Relaxed structures: R-3m NaInSe2(10-14) on I-4 ZnIn2Se4(100)

4 cells of NaInSe2(10-14) on 2 of ZnIn2Se4(100), with [04-4-1] along [010]; the film is strained by +2.1% and −2.2% in the plane and +0.2% along its normal. The learned potential PET-MAD placed the film on the substrate, for up to three pairs of terminations. DFT then relaxed up to 6 Å on each side of the interface, with the rest of the substrate held and the rest of the film rigid, and the same atoms of each slab alone.

The interface (64 In, 32 Na, 128 Se and 16 Zn atoms), relaxed in r2SCAN+rVV10:
240
Lattice="11.4088 0 0 0 11.5475 0 0 0 60.48" pbc="T T F"
Se 4.326 10.201 7.037
Se 10.03 10.201 7.037
Se 1.536 7.035 7.086
Se 7.24 7.035 7.086
In 0.022 8.534 8.402
In 5.726 8.534 8.402
Zn 2.514 6.176 8.995
Zn 8.219 6.176 8.995
In 3.219 11.057 9.085
In 8.924 11.057 9.085
Se 1.354 4.264 9.96
Se 7.059 4.264 9.96
Se 4.468 1.53 10.082
Se 10.172 1.53 10.082
Se 4.177 7.357 10.233
Se 9.881 7.357 10.233
Se 1.326 9.952 10.332
Se 7.03 9.952 10.332
Zn 0.011 0.024 11.618
Zn 5.715 0.024 11.618
In 2.836 2.9 11.602
In 8.541 2.9 11.602
In 5.69 5.774 11.605
In 11.394 5.774 11.605
Se 4.202 10.03 12.832
Se 9.907 10.03 12.832
Se 1.624 7.292 12.953
Se 7.328 7.292 12.953
Se 1.229 1.518 13.105
Se 6.933 1.518 13.105
Se 4.354 4.256 13.227
Se 10.059 4.256 13.227
In 2.852 0 14.456
In 8.557 0 14.456
Zn 2.852 5.774 14.456
Zn 8.557 5.774 14.456
In 0 8.661 14.456
In 5.704 8.661 14.456
Se 1.35 4.256 15.684
Se 7.054 4.256 15.684
Se 4.476 1.518 15.806
Se 10.18 1.518 15.806
Se 4.081 7.292 15.958
Se 9.785 7.292 15.958
Se 1.502 10.03 16.079
Se 7.207 10.03 16.079
Zn 0 0 17.308
Zn 5.704 0 17.308
In 2.852 2.887 17.308
In 8.557 2.887 17.308
In 0 5.774 17.308
In 5.704 5.774 17.308
Se 4.202 10.03 18.536
Se 9.907 10.03 18.536
Se 1.624 7.292 18.658
Se 7.328 7.292 18.658
Se 1.229 1.518 18.81
Se 6.933 1.518 18.81
Se 4.354 4.256 18.931
Se 10.059 4.256 18.931
In 2.852 0 20.16
In 8.557 0 20.16
Zn 2.852 5.774 20.16
Zn 8.557 5.774 20.16
In 0 8.661 20.16
In 5.704 8.661 20.16
Se 1.35 4.256 21.389
Se 7.054 4.256 21.389
Se 4.476 1.518 21.51
Se 10.18 1.518 21.51
Se 4.081 7.292 21.662
Se 9.785 7.292 21.662
Se 1.502 10.03 21.784
Se 7.207 10.03 21.784
Zn 0 0 23.012
Zn 5.704 0 23.012
In 2.852 2.887 23.012
In 8.557 2.887 23.012
In 0 5.774 23.012
In 5.704 5.774 23.012
Se 4.202 10.03 24.241
Se 9.907 10.03 24.241
Se 1.624 7.292 24.362
Se 7.328 7.292 24.362
Se 1.219 1.504 24.511
Se 6.92 1.509 24.508
Se 4.349 4.274 24.636
Se 10.052 4.273 24.633
Zn 2.84 5.813 25.872
Zn 8.548 5.811 25.871
In 11.405 8.648 25.862
In 5.703 8.657 25.864
In 2.848 11.529 25.855
In 8.538 11.528 25.852
Se 1.497 4.148 27.061
Se 7.226 4.163 27.104
Se 4.377 1.557 27.205
Se 10.029 1.571 27.232
Se 4.108 7.305 27.395
Se 9.823 7.285 27.414
Se 1.499 10.005 27.51
Se 7.213 10.004 27.527
Zn 0.3 0.341 28.404
In 5.394 5.283 28.416
In 11.114 5.257 28.424
Zn 6.016 0.329 28.453
In 2.834 2.746 29.017
In 8.519 2.752 29.074
Se 1.075 1.474 30.263
Se 6.718 1.527 30.326
Se 3.906 4.668 30.322
Se 9.69 4.622 30.391
Se 7.345 9.77 32.815
Se 10.178 1.115 32.862
Se 1.687 4.057 32.883
Se 4.54 6.944 32.866
Na 1.794 0.956 33.071
Na 4.709 3.829 33.065
Na 7.525 6.776 33.07
Na 10.333 9.672 33.086
Se 4.755 0.829 33.236
Se 7.651 3.773 33.22
Se 10.523 6.665 33.226
Se 1.936 9.496 33.199
In 7.542 0.897 33.253
In 10.439 3.795 33.282
In 1.898 6.704 33.382
In 4.728 9.575 33.374
Na 10.441 0.896 35.886
Na 1.91 3.781 35.901
Na 4.766 6.662 35.896
Na 7.602 9.553 35.866
In 4.734 0.916 35.98
Se 7.505 0.987 35.951
In 7.599 3.793 35.967
Se 10.383 3.879 35.963
In 10.441 6.688 35.972
Se 1.826 6.771 36.019
In 1.874 9.582 35.969
Se 4.659 9.646 36.014
Se 1.973 0.802 36.069
Se 4.838 3.691 36.066
Se 7.693 6.575 36.073
Se 10.536 9.467 36.074
Se 4.756 0.901 38.748
Se 7.608 3.788 38.748
Se 10.46 6.675 38.748
Se 1.903 9.562 38.748
In 1.993 0.785 38.849
In 4.845 3.672 38.849
In 7.697 6.558 38.849
In 10.55 9.445 38.849
Na 7.699 0.788 38.852
Na 10.551 3.675 38.852
Na 1.994 6.562 38.852
Na 4.846 9.449 38.852
Se 10.64 0.67 38.955
Se 2.084 3.557 38.955
Se 4.936 6.444 38.955
Se 7.788 9.331 38.955
Se 2.014 0.789 41.621
Se 4.867 3.676 41.621
Se 7.719 6.563 41.621
Se 10.571 9.449 41.621
Na 4.957 0.676 41.725
In 10.661 0.672 41.722
In 2.104 3.559 41.722
Na 7.81 3.563 41.725
In 4.956 6.446 41.722
Na 10.662 6.45 41.725
Na 2.105 9.337 41.725
In 7.808 9.333 41.722
Se 7.899 0.558 41.828
Se 10.751 3.445 41.828
Se 2.195 6.332 41.828
Se 5.047 9.219 41.828
Se 10.682 0.676 44.494
Se 2.125 3.563 44.494
Se 4.977 6.45 44.494
Se 7.83 9.337 44.494
Na 2.216 0.564 44.599
In 7.919 0.56 44.596
In 10.771 3.447 44.596
Na 5.068 3.451 44.599
In 2.215 6.334 44.596
Na 7.92 6.338 44.599
In 5.067 9.221 44.596
Na 10.773 9.224 44.599
Se 5.158 0.446 44.701
Se 8.01 3.333 44.701
Se 10.862 6.22 44.701
Se 2.306 9.107 44.701
Se 7.941 0.564 47.368
Se 10.793 3.451 47.368
Se 2.236 6.338 47.368
Se 5.088 9.225 47.368
In 5.178 0.448 47.469
Na 10.884 0.451 47.472
Na 2.327 3.338 47.472
In 8.03 3.335 47.469
Na 5.179 6.225 47.472
In 10.882 6.222 47.469
In 2.326 9.108 47.469
Na 8.031 9.112 47.472
Se 2.417 0.334 47.574
Se 5.269 3.22 47.574
Se 8.121 6.107 47.574
Se 10.973 8.994 47.574
Se 5.181 0.443 50.242
Se 8.033 3.33 50.242
Se 10.886 6.217 50.242
Se 2.329 9.104 50.242
Se 11.062 0.249 50.303
Se 2.506 3.136 50.303
Se 5.358 6.022 50.303
Se 8.21 8.909 50.303
In 2.435 0.325 50.352
Na 8.117 0.351 50.417
In 5.287 3.212 50.352
Na 10.969 3.238 50.417
Na 2.412 6.125 50.417
In 8.139 6.099 50.352
Na 5.265 9.012 50.417
In 10.991 8.986 50.352
In 10.969 0.356 52.947
In 2.412 3.243 52.947
In 5.264 6.13 52.947
In 8.117 9.017 52.947
Se 2.351 0.414 53.102
Se 5.204 3.301 53.102
Se 8.056 6.188 53.102
Se 10.908 9.075 53.102
Na 5.353 0.264 53.239
Na 8.205 3.151 53.239
Na 11.057 6.038 53.239
Na 2.501 8.925 53.239
Se 8.332 0.126 53.455
Se 11.184 3.012 53.455
Se 2.628 5.899 53.455
Se 5.48 8.786 53.455

The strained slab of R-3m NaInSe2(10-14) alone (32 In, 32 Na and 64 Se atoms), relaxed in r2SCAN+rVV10:
128
Lattice="11.4088 0 0 0 11.5475 0 0 0 33.6" pbc="T T F"
Se 10.208 1.121 6.504
Se 1.652 4.01 6.503
Se 4.505 6.896 6.504
Se 7.357 9.783 6.503
Na 1.789 0.983 6.725
Na 4.644 3.87 6.724
Na 7.494 6.758 6.725
Na 10.345 9.645 6.728
Se 4.792 0.843 6.863
Se 7.644 3.729 6.862
Se 10.498 6.615 6.862
Se 1.942 9.503 6.862
In 7.579 0.889 7.016
In 10.432 3.776 7.017
In 1.876 6.663 7.016
In 4.728 9.55 7.016
Na 10.438 0.892 9.535
Na 1.883 3.78 9.536
Na 4.735 6.666 9.537
Na 7.588 9.552 9.534
In 4.709 0.922 9.61
In 7.563 3.809 9.61
In 10.415 6.696 9.61
In 1.858 9.583 9.61
Se 1.962 0.806 9.718
Se 7.49 0.997 9.66
Se 4.815 3.692 9.717
Se 10.343 3.884 9.66
Se 7.668 6.579 9.718
Se 1.787 6.771 9.66
Se 10.52 9.466 9.718
Se 4.639 9.657 9.66
Se 4.723 0.913 12.39
Se 7.575 3.8 12.39
Se 10.427 6.687 12.39
Se 1.87 9.574 12.39
In 1.96 0.797 12.491
Na 7.666 0.801 12.494
In 4.812 3.684 12.491
Na 10.518 3.687 12.494
Na 1.961 6.574 12.494
In 7.664 6.571 12.491
Na 4.813 9.461 12.494
In 10.517 9.458 12.491
Se 10.607 0.683 12.597
Se 2.051 3.57 12.597
Se 4.903 6.457 12.597
Se 7.755 9.343 12.597
Se 1.981 0.801 15.263
Se 4.833 3.688 15.263
Se 7.686 6.575 15.263
Se 10.538 9.462 15.263
Na 4.924 0.688 15.367
In 10.628 0.685 15.364
In 2.071 3.572 15.364
Na 7.777 3.575 15.367
In 4.923 6.458 15.364
Na 10.629 6.462 15.367
Na 2.072 9.349 15.367
In 7.775 9.345 15.364
Se 7.866 0.571 15.47
Se 10.718 3.457 15.47
Se 2.162 6.344 15.47
Se 5.014 9.231 15.47
Se 10.649 0.689 18.137
Se 2.092 3.576 18.137
Se 4.944 6.463 18.137
Se 7.797 9.349 18.137
Na 2.183 0.576 18.241
In 7.886 0.572 18.238
Na 5.035 3.463 18.241
In 10.739 3.459 18.238
In 2.182 6.346 18.238
Na 7.888 6.35 18.241
In 5.034 9.233 18.238
Na 10.74 9.237 18.241
Se 5.125 0.458 18.343
Se 7.977 3.345 18.343
Se 10.829 6.232 18.343
Se 2.273 9.119 18.343
Se 7.908 0.577 21.01
Se 10.76 3.463 21.01
Se 2.203 6.35 21.01
Se 5.055 9.237 21.01
In 5.145 0.46 21.111
Na 10.851 0.464 21.114
In 7.997 3.347 21.111
Na 2.294 3.351 21.114
Na 5.146 6.237 21.114
In 10.85 6.234 21.111
In 2.293 9.121 21.111
Na 7.998 9.124 21.114
Se 2.384 0.346 21.216
Se 5.236 3.233 21.216
Se 8.088 6.12 21.216
Se 10.94 9.007 21.216
Se 11.029 0.261 23.945
Se 5.148 0.455 23.884
Se 2.473 3.148 23.945
Se 8 3.342 23.884
Se 5.325 6.035 23.945
Se 10.853 6.229 23.884
Se 8.177 8.922 23.945
Se 2.296 9.116 23.884
In 2.402 0.338 23.994
In 5.254 3.224 23.994
In 8.106 6.111 23.994
In 10.958 8.998 23.994
Na 8.084 0.363 24.06
Na 10.936 3.25 24.06
Na 2.379 6.137 24.06
Na 5.232 9.024 24.06
In 10.936 0.369 26.589
In 2.379 3.255 26.589
In 5.231 6.142 26.589
In 8.084 9.029 26.589
Se 2.318 0.426 26.744
Se 5.171 3.313 26.744
Se 8.023 6.2 26.744
Se 10.875 9.087 26.744
Na 5.32 0.276 26.881
Na 8.172 3.163 26.881
Na 11.024 6.05 26.881
Na 2.467 8.937 26.881
Se 8.299 0.138 27.097
Se 11.151 3.025 27.097
Se 2.595 5.912 27.097
Se 5.447 8.798 27.097
